Relaxed structures from a DFT study of InMe3 adsorbed on bare Ir(111)

They can include metastable forms and reference structures, such as a clean host or a free molecule. Learned potentials proposed many of the starting structures, and made any amorphous part.

A slab (C3H9InIr64), relaxed in r2SCAN+rVV10 with the first 32 atoms held:
77
Lattice="10.8437 0 0 -5.4218 9.3909 0 0 0 28" pbc="T T F"
Ir 0 1.565 5
Ir 2.711 1.565 5
Ir 5.422 1.565 5
Ir 8.133 1.565 5
Ir -1.355 3.913 5
Ir 1.355 3.913 5
Ir 4.066 3.913 5
Ir 6.777 3.913 5
Ir -2.711 6.261 5
Ir 0 6.261 5
Ir 2.711 6.261 5
Ir 5.422 6.261 5
Ir -4.066 8.608 5
Ir -1.355 8.608 5
Ir 1.355 8.608 5
Ir 4.066 8.608 5
Ir 1.355 0.783 7.213
Ir 4.066 0.783 7.213
Ir 6.777 0.783 7.213
Ir 9.488 0.783 7.213
Ir 0 3.13 7.213
Ir 2.711 3.13 7.213
Ir 5.422 3.13 7.213
Ir 8.133 3.13 7.213
Ir -1.355 5.478 7.213
Ir 1.355 5.478 7.213
Ir 4.066 5.478 7.213
Ir 6.777 5.478 7.213
Ir -2.711 7.826 7.213
Ir 0 7.826 7.213
Ir 2.711 7.826 7.213
Ir 5.422 7.826 7.213
Ir -1.353 2.348 9.394
Ir 1.359 2.344 9.388
Ir 4.073 2.341 9.39
Ir 6.785 2.346 9.39
Ir -2.704 4.708 9.41
Ir 0 4.699 9.39
Ir 2.714 4.695 9.391
Ir 5.431 4.694 9.387
Ir -4.048 7.033 9.412
Ir -1.359 7.034 9.421
Ir 1.354 7.042 9.395
Ir 4.075 7.04 9.392
Ir -5.415 9.382 9.395
Ir -2.704 9.38 9.391
Ir 0.004 9.377 9.396
Ir 2.714 9.386 9.383
Ir 0.001 1.564 11.564
Ir 2.712 1.569 11.559
Ir 5.426 1.571 11.564
Ir 8.136 1.562 11.564
Ir -1.341 3.893 11.56
Ir 1.361 3.908 11.562
Ir 4.069 3.907 11.56
Ir 6.769 3.896 11.554
Ir 0.014 6.234 11.58
Ir 2.723 6.253 11.562
Ir 5.406 6.254 11.556
Ir -4.073 8.622 11.561
Ir -1.374 8.627 11.577
Ir 1.384 8.619 11.583
Ir 4.066 8.608 11.564
Ir -2.724 6.245 11.708
C -2.896 6.147 13.814
In -0.098 7.792 13.931
H 7.057 5.587 14.103
H -2.026 5.633 14.232
H -2.98 7.155 14.227
H 3.332 0.176 14.648
H 0.631 5.247 14.705
H 4.931 0.893 14.931
H 1.996 6.366 14.898
C -1.094 9.382 15.048
C 0.926 6.232 15.062
H 0.68 6.351 16.117
H -1.145 9.086 16.096

A slab (C3H9InIr64), relaxed in r2SCAN+rVV10 with the first 32 atoms held:
77
Lattice="10.8437 0 0 -5.4218 9.3909 0 0 0 28" pbc="T T F"
Ir 0 1.565 5
Ir 2.711 1.565 5
Ir 5.422 1.565 5
Ir 8.133 1.565 5
Ir -1.355 3.913 5
Ir 1.355 3.913 5
Ir 4.066 3.913 5
Ir 6.777 3.913 5
Ir -2.711 6.261 5
Ir 0 6.261 5
Ir 2.711 6.261 5
Ir 5.422 6.261 5
Ir -4.066 8.608 5
Ir -1.355 8.608 5
Ir 1.355 8.608 5
Ir 4.066 8.608 5
Ir 1.355 0.783 7.213
Ir 4.066 0.783 7.213
Ir 6.777 0.783 7.213
Ir 9.488 0.783 7.213
Ir 0 3.13 7.213
Ir 2.711 3.13 7.213
Ir 5.422 3.13 7.213
Ir 8.133 3.13 7.213
Ir -1.355 5.478 7.213
Ir 1.355 5.478 7.213
Ir 4.066 5.478 7.213
Ir 6.777 5.478 7.213
Ir -2.711 7.826 7.213
Ir 0 7.826 7.213
Ir 2.711 7.826 7.213
Ir 5.422 7.826 7.213
Ir -1.35 2.344 9.392
Ir 1.363 2.346 9.388
Ir 4.076 2.34 9.392
Ir 6.785 2.341 9.39
Ir -2.7 4.694 9.386
Ir 0.01 4.698 9.388
Ir 2.715 4.699 9.391
Ir 5.428 4.693 9.388
Ir -4.058 7.042 9.388
Ir -1.346 7.041 9.405
Ir 4.068 7.043 9.391
Ir 1.357 7.054 9.415
Ir -5.418 9.386 9.394
Ir -2.7 9.386 9.391
Ir 0.014 9.377 9.418
Ir 2.703 9.38 9.412
Ir 0.006 1.567 11.564
Ir 2.715 1.569 11.561
Ir 5.423 1.584 11.561
Ir 8.141 1.584 11.556
Ir -1.347 3.901 11.561
Ir 1.364 3.908 11.561
Ir 4.072 3.911 11.561
Ir 6.782 3.913 11.562
Ir -2.731 6.245 11.588
Ir 0.013 6.243 11.579
Ir 2.731 6.244 11.561
Ir 5.427 6.256 11.563
Ir -4.071 8.613 11.559
Ir -1.362 8.621 11.58
Ir 4.093 8.602 11.557
Ir 1.385 8.617 11.696
C 1.546 8.72 13.803
In -1.255 7.093 13.943
H 2.457 9.246 14.096
H 1.591 7.71 14.22
H 0.693 9.268 14.213
H 3.551 0.297 14.657
H 0.647 5.242 14.689
H -0.981 4.572 14.902
H -3.273 8.629 14.905
C -2.196 8.725 15.046
C -0.355 5.45 15.061
H -0.328 5.718 16.117
H -1.935 8.624 16.1

A slab (C3H9InIr64), relaxed in r2SCAN+rVV10 with the first 32 atoms held:
77
Lattice="10.8437 0 0 -5.4218 9.3909 0 0 0 28" pbc="T T F"
Ir 0 1.565 5
Ir 2.711 1.565 5
Ir 5.422 1.565 5
Ir 8.133 1.565 5
Ir -1.355 3.913 5
Ir 1.355 3.913 5
Ir 4.066 3.913 5
Ir 6.777 3.913 5
Ir -2.711 6.261 5
Ir 0 6.261 5
Ir 2.711 6.261 5
Ir 5.422 6.261 5
Ir -4.066 8.608 5
Ir -1.355 8.608 5
Ir 1.355 8.608 5
Ir 4.066 8.608 5
Ir 1.355 0.783 7.213
Ir 4.066 0.783 7.213
Ir 6.777 0.783 7.213
Ir 9.488 0.783 7.213
Ir 0 3.13 7.213
Ir 2.711 3.13 7.213
Ir 5.422 3.13 7.213
Ir 8.133 3.13 7.213
Ir -1.355 5.478 7.213
Ir 1.355 5.478 7.213
Ir 4.066 5.478 7.213
Ir 6.777 5.478 7.213
Ir -2.711 7.826 7.213
Ir 0 7.826 7.213
Ir 2.711 7.826 7.213
Ir 5.422 7.826 7.213
Ir -1.344 2.342 9.388
Ir 1.362 2.325 9.404
Ir 4.069 2.342 9.378
Ir 6.79 2.341 9.387
Ir -2.702 4.716 9.422
Ir 0.01 4.686 9.393
Ir 2.713 4.686 9.389
Ir 5.425 4.696 9.392
Ir -1.358 7.042 9.394
Ir 1.364 7.04 9.383
Ir -4.072 7.055 9.397
Ir 4.074 7.057 9.401
Ir -5.41 9.376 9.446
Ir -2.725 9.382 9.415
Ir 0.006 9.385 9.38
Ir 2.738 9.382 9.406
Ir 2.701 6.242 11.55
Ir 5.384 6.224 11.544
Ir -1.289 8.625 11.541
Ir 1.351 8.601 11.55
Ir -0.04 1.579 11.577
Ir 2.767 1.573 11.588
Ir 5.436 1.566 11.557
Ir 8.124 1.579 11.555
Ir -1.352 3.91 11.56
Ir 1.361 3.922 11.584
Ir 4.072 3.903 11.56
Ir 6.771 3.896 11.558
Ir -2.716 6.237 11.621
Ir 0.021 6.251 11.56
Ir -4.026 8.563 11.729
Ir 4.041 8.588 11.694
H -2.845 6.46 13.44
C -3.419 7.499 13.473
In 1.325 1.254 13.792
C 3.848 8.574 13.801
H 6.554 7.195 14.059
H 3.07 7.873 14.107
H -2.701 8.056 14.081
H 9.001 0.181 14.155
H 4.789 8.266 14.26
C 1.388 1.072 15.92
H 0.676 0.308 16.229
H 2.394 0.791 16.227
H 1.12 2.027 16.368

A slab (C3H9InIr64), relaxed in r2SCAN+rVV10 with the first 32 atoms held:
77
Lattice="10.8437 0 0 -5.4218 9.3909 0 0 0 28" pbc="T T F"
Ir 0 1.565 5
Ir 2.711 1.565 5
Ir 5.422 1.565 5
Ir 8.133 1.565 5
Ir -1.355 3.913 5
Ir 1.355 3.913 5
Ir 4.066 3.913 5
Ir 6.777 3.913 5
Ir -2.711 6.261 5
Ir 0 6.261 5
Ir 2.711 6.261 5
Ir 5.422 6.261 5
Ir -4.066 8.608 5
Ir -1.355 8.608 5
Ir 1.355 8.608 5
Ir 4.066 8.608 5
Ir 1.355 0.783 7.213
Ir 4.066 0.783 7.213
Ir 6.777 0.783 7.213
Ir 9.488 0.783 7.213
Ir 0 3.13 7.213
Ir 2.711 3.13 7.213
Ir 5.422 3.13 7.213
Ir 8.133 3.13 7.213
Ir -1.355 5.478 7.213
Ir 1.355 5.478 7.213
Ir 4.066 5.478 7.213
Ir 6.777 5.478 7.213
Ir -2.711 7.826 7.213
Ir 0 7.826 7.213
Ir 2.711 7.826 7.213
Ir 5.422 7.826 7.213
Ir -1.343 2.349 9.393
Ir 1.361 2.346 9.392
Ir 4.072 2.34 9.387
Ir 6.781 2.341 9.39
Ir -2.7 4.7 9.393
Ir 0.006 4.706 9.412
Ir 2.711 4.694 9.388
Ir 5.426 4.689 9.39
Ir -4.053 7.045 9.397
Ir -1.34 7.04 9.417
Ir 1.349 7.031 9.409
Ir 4.067 7.038 9.39
Ir -5.413 9.388 9.39
Ir -2.702 9.386 9.407
Ir 0.005 9.381 9.388
Ir 2.713 9.382 9.39
Ir -0.008 1.571 11.561
Ir 2.715 1.585 11.591
Ir 5.435 1.57 11.558
Ir 8.137 1.561 11.565
Ir -1.365 3.901 11.56
Ir 1.374 3.896 11.559
Ir 4.07 3.91 11.564
Ir 6.779 3.908 11.562
Ir -2.723 6.237 11.565
Ir 2.731 6.253 11.559
Ir 5.42 6.253 11.562
Ir -4.089 8.598 11.581
Ir -1.331 8.61 11.585
Ir 1.365 8.618 11.556
Ir 4.065 8.604 11.56
Ir 0.013 6.248 11.685
C 0.029 6.199 13.796
In -2.739 9.192 13.932
H 0.542 5.3 14.14
H -0.997 6.19 14.169
H 0.549 7.08 14.172
H 5.347 0.128 14.586
H 5.661 8.144 14.701
H 0.207 0.527 14.81
C -4.63 9.024 15.025
C 4.442 0.073 15.187
H 4.292 1.01 15.726
H -0.925 8.635 15.893
H -4.39 8.963 16.087

A slab (C3H9InIr64), relaxed in r2SCAN+rVV10 with the first 32 atoms held:
77
Lattice="10.8437 0 0 -5.4218 9.3909 0 0 0 28" pbc="T T F"
Ir 0 1.56 5
Ir 2.71 1.56 5
Ir 5.42 1.56 5
Ir 8.13 1.56 5
Ir -1.36 3.91 5
Ir 1.36 3.91 5
Ir 4.07 3.91 5
Ir 6.78 3.91 5
Ir -2.71 6.26 5
Ir 0 6.26 5
Ir 2.71 6.26 5
Ir 5.42 6.26 5
Ir -4.07 8.61 5
Ir -1.36 8.61 5
Ir 1.36 8.61 5
Ir 4.07 8.61 5
Ir 1.36 0.78 7.21
Ir 4.07 0.78 7.21
Ir 6.78 0.78 7.21
Ir 9.49 0.78 7.21
Ir 0 3.13 7.21
Ir 2.71 3.13 7.21
Ir 5.42 3.13 7.21
Ir 8.13 3.13 7.21
Ir -1.36 5.48 7.21
Ir 1.36 5.48 7.21
Ir 4.07 5.48 7.21
Ir 6.78 5.48 7.21
Ir -2.71 7.83 7.21
Ir 0 7.83 7.21
Ir 2.71 7.83 7.21
Ir 5.42 7.83 7.21
Ir -1.349 2.342 9.384
Ir 1.365 2.341 9.388
Ir 4.073 2.341 9.403
Ir 6.78 2.338 9.386
Ir -2.705 4.693 9.39
Ir 0.007 4.696 9.389
Ir 2.718 4.689 9.385
Ir 5.429 4.688 9.383
Ir -4.056 7.041 9.387
Ir 1.358 7.042 9.389
Ir 4.072 7.04 9.386
Ir -1.349 7.056 9.409
Ir -5.409 9.387 9.39
Ir -2.691 9.386 9.416
Ir -0.007 9.385 9.414
Ir 2.711 9.386 9.39
Ir -0.001 1.561 11.558
Ir 2.696 1.565 11.577
Ir 5.444 1.564 11.578
Ir 8.142 1.561 11.559
Ir -1.353 3.907 11.56
Ir 1.349 3.915 11.556
Ir 4.071 3.938 11.586
Ir 6.793 3.912 11.558
Ir -2.722 6.244 11.553
Ir 0.019 6.241 11.554
Ir 2.718 6.259 11.56
Ir 5.425 6.256 11.559
Ir -4.081 8.598 11.559
Ir 1.38 8.6 11.559
Ir 4.072 8.605 11.56
Ir -1.347 8.579 11.694
C -1.352 8.39 13.801
In 4.063 2.238 13.941
H -1.337 7.339 14.095
H -2.257 8.843 14.212
H -0.46 8.868 14.216
H 1.516 1.443 14.654
H 6.621 1.544 14.697
H 1.7 3.194 14.874
H 6.363 3.286 14.917
C 2.172 2.224 15.034
C 5.928 2.297 15.069
H 2.387 2.069 16.092
H 5.707 2.132 16.123

A slab (C3H9InIr64), relaxed in r2SCAN+rVV10 with the first 32 atoms held:
77
Lattice="10.8437 0 0 -5.4218 9.3909 0 0 0 28" pbc="T T F"
Ir 0 1.565 5
Ir 2.711 1.565 5
Ir 5.422 1.565 5
Ir 8.133 1.565 5
Ir -1.355 3.913 5
Ir 1.355 3.913 5
Ir 4.066 3.913 5
Ir 6.777 3.913 5
Ir -2.711 6.261 5
Ir 0 6.261 5
Ir 2.711 6.261 5
Ir 5.422 6.261 5
Ir -4.066 8.608 5
Ir -1.355 8.608 5
Ir 1.355 8.608 5
Ir 4.066 8.608 5
Ir 1.355 0.783 7.213
Ir 4.066 0.783 7.213
Ir 6.777 0.783 7.213
Ir 9.488 0.783 7.213
Ir 0 3.13 7.213
Ir 2.711 3.13 7.213
Ir 5.422 3.13 7.213
Ir 8.133 3.13 7.213
Ir -1.355 5.478 7.213
Ir 1.355 5.478 7.213
Ir 4.066 5.478 7.213
Ir 6.777 5.478 7.213
Ir -2.711 7.826 7.213
Ir 0 7.826 7.213
Ir 2.711 7.826 7.213
Ir 5.422 7.826 7.213
Ir 2.72 0.003 9.407
Ir -1.348 2.349 9.397
Ir 1.37 2.34 9.413
Ir 4.062 2.332 9.409
Ir 6.777 2.343 9.392
Ir -2.704 4.71 9.408
Ir 0.003 4.696 9.385
Ir 2.714 4.691 9.39
Ir 5.429 4.689 9.385
Ir -4.044 7.04 9.41
Ir -1.358 7.038 9.425
Ir 1.349 7.044 9.4
Ir 4.072 7.039 9.392
Ir -5.41 9.386 9.394
Ir -0.002 9.375 9.4
Ir 2.712 9.385 9.381
Ir -0.019 1.562 11.561
Ir 5.439 1.573 11.566
Ir 8.138 1.569 11.56
Ir -1.345 3.902 11.56
Ir 1.356 3.926 11.558
Ir 4.069 3.922 11.554
Ir 6.77 3.898 11.554
Ir 0.011 6.222 11.594
Ir 2.726 6.252 11.569
Ir 5.408 6.252 11.556
Ir -4.082 8.613 11.554
Ir -1.376 8.622 11.581
Ir 1.395 8.63 11.588
Ir 4.072 8.609 11.559
Ir 2.709 1.569 11.68
Ir -2.733 6.246 11.705
C 2.655 1.608 13.793
C -2.909 6.17 13.812
In 0.075 7.845 13.774
H 2.008 2.417 14.134
H 7.025 5.644 14.105
H 2.27 0.657 14.167
H 3.666 1.771 14.172
H -2.051 5.637 14.228
H -2.953 7.186 14.213
C -0.046 7.838 15.907
H -1.083 7.997 16.197
H 0.301 6.875 16.278
H 0.579 8.637 16.302

A slab (C3H9InIr64), relaxed in r2SCAN+rVV10 with the first 32 atoms held:
77
Lattice="10.8437 0 0 -5.4218 9.3909 0 0 0 28" pbc="T T F"
Ir 0 1.565 5
Ir 2.711 1.565 5
Ir 5.422 1.565 5
Ir 8.133 1.565 5
Ir -1.355 3.913 5
Ir 1.355 3.913 5
Ir 4.066 3.913 5
Ir 6.777 3.913 5
Ir -2.711 6.261 5
Ir 0 6.261 5
Ir 2.711 6.261 5
Ir 5.422 6.261 5
Ir -4.066 8.608 5
Ir -1.355 8.608 5
Ir 1.355 8.608 5
Ir 4.066 8.608 5
Ir 1.355 0.783 7.213
Ir 4.066 0.783 7.213
Ir 6.777 0.783 7.213
Ir 9.488 0.783 7.213
Ir 0 3.13 7.213
Ir 2.711 3.13 7.213
Ir 5.422 3.13 7.213
Ir 8.133 3.13 7.213
Ir -1.355 5.478 7.213
Ir 1.355 5.478 7.213
Ir 4.066 5.478 7.213
Ir 6.777 5.478 7.213
Ir -2.711 7.826 7.213
Ir 0 7.826 7.213
Ir 2.711 7.826 7.213
Ir 5.422 7.826 7.213
Ir -1.343 2.345 9.395
Ir 1.363 2.336 9.392
Ir 4.071 2.335 9.391
Ir 6.775 2.363 9.43
Ir -2.695 4.71 9.403
Ir 0.007 4.707 9.404
Ir 2.711 4.692 9.383
Ir 5.432 4.691 9.394
Ir -4.04 7.039 9.406
Ir -1.35 7.034 9.431
Ir 1.342 7.034 9.402
Ir 4.072 7.037 9.382
Ir -5.409 9.387 9.39
Ir -2.705 9.375 9.416
Ir -0.006 9.38 9.392
Ir 2.709 9.381 9.389
Ir -1.313 3.869 11.541
Ir 5.364 6.287 11.539
Ir 8.137 1.541 11.568
Ir -0.014 1.559 11.566
Ir 2.717 1.606 11.595
Ir 5.429 1.562 11.567
Ir 1.375 3.903 11.554
Ir 4.061 3.908 11.561
Ir 6.797 3.89 11.61
Ir 2.721 6.252 11.551
Ir -4.114 8.588 11.595
Ir -1.325 8.589 11.592
Ir 1.357 8.615 11.556
Ir 4.052 8.604 11.56
Ir -2.737 6.216 11.651
Ir 0.021 6.247 11.678
H 6.968 4.278 13.489
C 7.536 5.293 13.465
In 2.671 0.033 13.769
C 0.095 6.222 13.791
H -2.41 5.056 14.039
H 6.85 5.937 14.021
H 0.049 5.191 14.148
H 1.026 6.676 14.133
H -0.747 6.788 14.192
C -2.71 9.312 15.906
H -2.599 8.27 16.204
H 1.783 0.323 16.305
H 3.557 0.5 16.274

A slab (C3H9InIr64), relaxed in rev-vdW-DF2 with the first 32 atoms held:
77
Lattice="10.9141 0 0 -5.4571 9.4519 0 0 0 28.182" pbc="T T F"
Ir 0 1.575 5.033
Ir 2.729 1.575 5.033
Ir 5.457 1.575 5.033
Ir 8.186 1.575 5.033
Ir -1.364 3.938 5.033
Ir 1.364 3.938 5.033
Ir 4.092 3.938 5.033
Ir 6.821 3.938 5.033
Ir -2.729 6.302 5.033
Ir 0 6.302 5.033
Ir 2.729 6.302 5.033
Ir 5.457 6.302 5.033
Ir -4.092 8.664 5.033
Ir -1.364 8.664 5.033
Ir 1.364 8.664 5.033
Ir 4.092 8.664 5.033
Ir 1.364 0.788 7.26
Ir 4.092 0.788 7.26
Ir 6.821 0.788 7.26
Ir 9.55 0.788 7.26
Ir 0 3.15 7.26
Ir 2.729 3.15 7.26
Ir 5.457 3.15 7.26
Ir 8.186 3.15 7.26
Ir -1.364 5.514 7.26
Ir 1.364 5.514 7.26
Ir 4.092 5.514 7.26
Ir 6.821 5.514 7.26
Ir -2.729 7.877 7.26
Ir 0 7.877 7.26
Ir 2.729 7.877 7.26
Ir 5.457 7.877 7.26
Ir 0.002 4.727 9.448
Ir 5.462 4.72 9.446
Ir 2.729 9.447 9.442
Ir 2.737 0.004 9.469
Ir 4.087 2.348 9.47
Ir -1.358 2.364 9.455
Ir 1.379 2.356 9.473
Ir 6.821 2.36 9.451
Ir -2.723 4.742 9.469
Ir 2.731 4.722 9.45
Ir -4.072 7.085 9.471
Ir -1.369 7.084 9.486
Ir 1.357 7.09 9.461
Ir 4.097 7.086 9.452
Ir -5.447 9.447 9.453
Ir -0.003 9.438 9.46
Ir -0.02 1.572 11.636
Ir 5.473 1.584 11.641
Ir 8.191 1.58 11.635
Ir -1.355 3.928 11.635
Ir 4.094 3.948 11.63
Ir 6.813 3.924 11.629
Ir 1.364 3.952 11.633
Ir 2.742 6.293 11.645
Ir 5.441 6.294 11.631
Ir -4.11 8.67 11.63
Ir 4.098 8.665 11.634
Ir 0.007 6.264 11.669
Ir -1.384 8.677 11.657
Ir 1.403 8.687 11.659
Ir 2.726 1.58 11.757
Ir -2.753 6.287 11.779
C 2.672 1.616 13.882
C -2.931 6.21 13.897
In 0.117 7.901 13.873
H 2.016 2.428 14.224
H 7.046 5.715 14.189
H 2.288 0.656 14.255
H 3.69 1.785 14.26
H -2.087 5.636 14.307
H -2.934 7.232 14.303
C -0.043 7.904 16.02
H -0.402 6.921 16.345
H -0.757 8.684 16.311
H 0.944 8.112 16.45

A slab (C3H9InIr64), relaxed in vdW-DF2 with the first 32 atoms held:
77
Lattice="11.2731 0 0 -5.6365 9.7628 0 0 0 29.1088" pbc="T T F"
Ir 0 1.627 5.198
Ir 2.818 1.627 5.198
Ir 5.637 1.627 5.198
Ir 8.455 1.627 5.198
Ir -1.409 4.068 5.198
Ir 1.409 4.068 5.198
Ir 4.227 4.068 5.198
Ir 7.045 4.068 5.198
Ir -2.818 6.509 5.198
Ir 0 6.509 5.198
Ir 2.818 6.509 5.198
Ir 5.637 6.509 5.198
Ir -4.227 8.949 5.198
Ir -1.409 8.949 5.198
Ir 1.409 8.949 5.198
Ir 4.227 8.949 5.198
Ir 1.409 0.814 7.499
Ir 4.227 0.814 7.499
Ir 7.045 0.814 7.499
Ir 9.864 0.814 7.499
Ir 0 3.254 7.499
Ir 2.818 3.254 7.499
Ir 5.637 3.254 7.499
Ir 8.455 3.254 7.499
Ir -1.409 5.695 7.499
Ir 1.409 5.695 7.499
Ir 4.227 5.695 7.499
Ir 7.045 5.695 7.499
Ir -2.818 8.136 7.499
Ir 0 8.136 7.499
Ir 2.818 8.136 7.499
Ir 5.637 8.136 7.499
Ir 2.813 9.757 9.747
Ir 2.826 0.008 9.777
Ir -1.405 2.445 9.762
Ir 1.425 2.432 9.781
Ir 4.215 2.422 9.777
Ir 7.041 2.439 9.755
Ir -2.814 4.904 9.776
Ir -0.002 4.886 9.752
Ir 2.817 4.878 9.754
Ir 5.641 4.876 9.75
Ir -4.204 7.319 9.776
Ir -1.42 7.318 9.799
Ir 1.395 7.326 9.771
Ir 4.229 7.321 9.756
Ir -0.008 9.746 9.771
Ir -5.626 9.759 9.759
Ir -0.023 1.625 12.014
Ir 5.653 1.642 12.019
Ir 8.459 1.634 12.014
Ir -1.402 4.061 12.014
Ir 1.407 4.087 12.011
Ir 4.223 4.077 12.007
Ir 7.034 4.054 12.005
Ir 2.836 6.499 12.022
Ir 5.617 6.501 12.008
Ir -4.247 8.953 12.006
Ir -1.442 8.965 12.043
Ir 4.23 8.952 12.012
Ir 0.002 6.463 12.062
Ir 1.459 8.98 12.057
Ir 2.814 1.635 12.205
Ir -2.855 6.489 12.236
In 0.159 8.186 14.321
C 2.767 1.658 14.372
C -3.019 6.421 14.396
H 2.309 0.737 14.731
H 3.79 1.738 14.741
H 2.186 2.515 14.71
H 7.33 5.92 14.681
H -2.171 5.865 14.796
H -3.028 7.439 14.788
C -0.136 8.141 16.517
H -0.973 8.797 16.749
H -0.36 7.116 16.803
H 0.774 8.489 17
